Relaxed crystal structures

Ni2Se (Cmcm), relaxed in r2SCAN:
{"group": "Cmcm", "cell": {"a": 3.568, "b": 14.96, "c": 3.603}, "sites": [["Ni", "4c", 0, 0.0574, 0.25], ["Ni", "4c", 0, 0.4422, 0.25], ["Se", "4c", 0, 0.8451, 0.25]]}

Ni2Se (P4/nmm), relaxed in r2SCAN:
{"group": "P4/nmm", "origin": 1, "cell": {"a": 3.662, "c": 5.786}, "sites": [["Ni", "2a", 0, 0, 0], ["Ni", "2c", 0, 0.5, 0.3101], ["Se", "2c", 0, 0.5, 0.7212]]}

Ni2As (P-62m), relaxed in r2SCAN:
{"group": "P-62m", "cell": {"a": 6.054, "c": 3.47}, "sites": [["Ni", "3f", 0.2574, 0, 0], ["Ni", "3g", 0.5977, 0, 0.5], ["As", "2c", "1/3", "2/3", 0], ["As", "1b", 0, 0, 0.5]]}
